Relaxed crystal structures

BaFe10Ge5 (P4/m), relaxed in r2SCAN:
{"group": "P4/m", "cell": {"a": 8.073, "c": 3.749}, "sites": [["Ba", "1b", 0, 0, 0.5], ["Ge", "4j", 0.3193, 0.8916, 0], ["Ge", "1c", 0.5, 0.5, 0], ["Fe", "4j", 0.3816, 0.1897, 0], ["Fe", "4k", 0.3047, 0.3932, 0.5], ["Fe", "2f", 0, 0.5, 0.5]]}

KFe10Ge4As (P4/m), relaxed in r2SCAN:
{"group": "P4/m", "cell": {"a": 8.09, "c": 3.704}, "sites": [["K", "1b", 0, 0, 0.5], ["Ge", "4j", 0.3145, 0.8943, 0], ["As", "1c", 0.5, 0.5, 0], ["Fe", "4j", 0.3819, 0.1891, 0], ["Fe", "4k", 0.3011, 0.3934, 0.5], ["Fe", "2f", 0, 0.5, 0.5]]}

Fe4SnSb3 (Amm2), relaxed in r2SCAN:
{"group": "Amm2", "cell": {"a": 4.432, "b": 12.312, "c": 18.784}, "sites": [["Fe", "4c", 0.2503, 0, 0], ["Fe", "2a", 0, 0, 0.8838], ["Fe", "4d", 0, 0.1093, 0.0967], ["Fe", "4d", 0, 0.1838, 0.968], ["Fe", "2b", 0.5, 0, 0.119], ["Fe", "4e", 0.5, 0.117, 0.9076], ["Fe", "4e", 0.5, 0.1818, 0.0367], ["Sn", "2a", 0, 0, 0.2216], ["Sb", "4d", 0, 0.3245, 0.0825], ["Sb", "4d", 0, 0.1968, 0.8243], ["Sb", "2b", 0.5, 0, 0.7857], ["Sb", "4e", 0.5, 0.3375, 0.9302], ["Sb", "4e", 0.5, 0.1957, 0.1822], ["Sn", "2a", 0, 0, 0.3789], ["Sn", "2b", 0.5, 0, 0.5578]]}

Fe14Sn9Sb (Amm2), relaxed in r2SCAN:
{"group": "Amm2", "cell": {"a": 4.428, "b": 12.892, "c": 15.109}, "sites": [["Fe", "4c", 0.25, 0, 0], ["Fe", "2a", 0, 0, 0.857], ["Fe", "4d", 0, 0.1145, 0.1124], ["Fe", "4d", 0, 0.1772, 0.9551], ["Fe", "2b", 0.5, 0, 0.1429], ["Fe", "4e", 0.5, 0.1113, 0.8837], ["Fe", "4e", 0.5, 0.1775, 0.0404], ["Sb", "2a", 0, 0, 0.2651], ["Sn", "4d", 0, 0.3437, 0.0706], ["Sn", "4d", 0, 0.1753, 0.7713], ["Sn", "2b", 0.5, 0, 0.7221], ["Sn", "4e", 0.5, 0.3403, 0.9209], ["Sn", "4e", 0.5, 0.182, 0.2232], ["Fe", "2a", 0, 0, 0.4508], ["Fe", "2b", 0.5, 0, 0.537]]}

KMn2Fe8GaAs4 (P4/m), relaxed in r2SCAN:
{"group": "P4/m", "cell": {"a": 8.206, "c": 3.718}, "sites": [["K", "1b", 0, 0, 0.5], ["As", "4j", 0.3213, 0.8909, 0], ["Ga", "1c", 0.5, 0.5, 0], ["Fe", "4j", 0.3813, 0.1983, 0], ["Fe", "4k", 0.3079, 0.3949, 0.5], ["Mn", "2f", 0, 0.5, 0.5]]}

KMn2Fe8GaAs4 (P2/m), relaxed in r2SCAN:
{"group": "P2/m", "cell": {"a": 8.214, "b": 3.692, "c": 8.253, "beta": 90.8}, "sites": [["K", "1b", 0, 0.5, 0], ["As", "2m", 0.3139, 0, 0.8933], ["As", "2m", 0.1123, 0, 0.3207], ["Ga", "1g", 0.5, 0, 0.5], ["Fe", "2m", 0.389, 0, 0.1862], ["Fe", "2m", 0.8096, 0, 0.3796], ["Mn", "2n", 0.3035, 0.5, 0.3997], ["Fe", "2n", 0.6043, 0.5, 0.2978], ["Fe", "1e", 0.5, 0.5, 0], ["Fe", "1f", 0, 0.5, 0.5]]}

KFe10GaGe2As2 (Pm), relaxed in r2SCAN:
{"group": "Pm", "cell": {"a": 8.138, "b": 3.686, "c": 8.116, "beta": 89.88}, "sites": [["K", "1b", 0, 0.5, 0], ["As", "1a", 0.3117, 0, 0.8875], ["As", "1a", 0.1035, 0, 0.3157], ["Ge", "1a", 0.6797, 0, 0.1035], ["Ge", "1a", 0.8858, 0, 0.6827], ["Ga", "1a", 0.4972, 0, 0.4957], ["Fe", "1a", 0.3783, 0, 0.187], ["Fe", "1a", 0.8053, 0, 0.3785], ["Fe", "1a", 0.612, 0, 0.8067], ["Fe", "1a", 0.1847, 0, 0.6144], ["Fe", "1b", 0.3, 0.5, 0.3934], ["Fe", "1b", 0.5998, 0.5, 0.2994], ["Fe", "1b", 0.6924, 0.5, 0.6005], ["Fe", "1b", 0.3926, 0.5, 0.6918], ["Fe", "1b", 0.4962, 0.5, -0.0041], ["Fe", "1b", -0.0042, 0.5, 0.5003]]}
